Relaxed surfaces of LiAlP2S6 (P-31c)

Miller indices refer to the conventional cell with roughly a = 5.8 Å, c = 12.6 Å. A slab's termination, or an adsorbate's site, needn't be the most stable one. Unless it was free, the lattice is the bulk crystal's, which may come from another functional.

A (0001) slab (2 Al, 2 Li, 4 P and 12 S atoms), relaxed in r2SCAN+rVV10:
20
Lattice="5.9295 0 0 -2.9648 5.1351 0 0 0 23.6592" pbc="T T F"
S -0.874 1.657 7.017
S 1.967 3.55 7.017
S -1.093 5.064 7.017
P 0 3.423 7.518
Al 0 0 8.6
Li 2.965 1.712 8.596
P 0 3.423 9.687
S 0.879 1.658 10.184
S -1.969 3.545 10.184
S 1.09 5.068 10.184
S 1.875 0.067 13.475
S 4.934 1.59 13.475
S 2.085 3.477 13.475
P 2.965 1.712 13.972
Al 0 0 15.059
Li 0 3.423 15.063
P 2.965 1.712 16.141
S 4.058 0.072 16.642
S 0.998 1.585 16.642
S 3.839 3.478 16.642
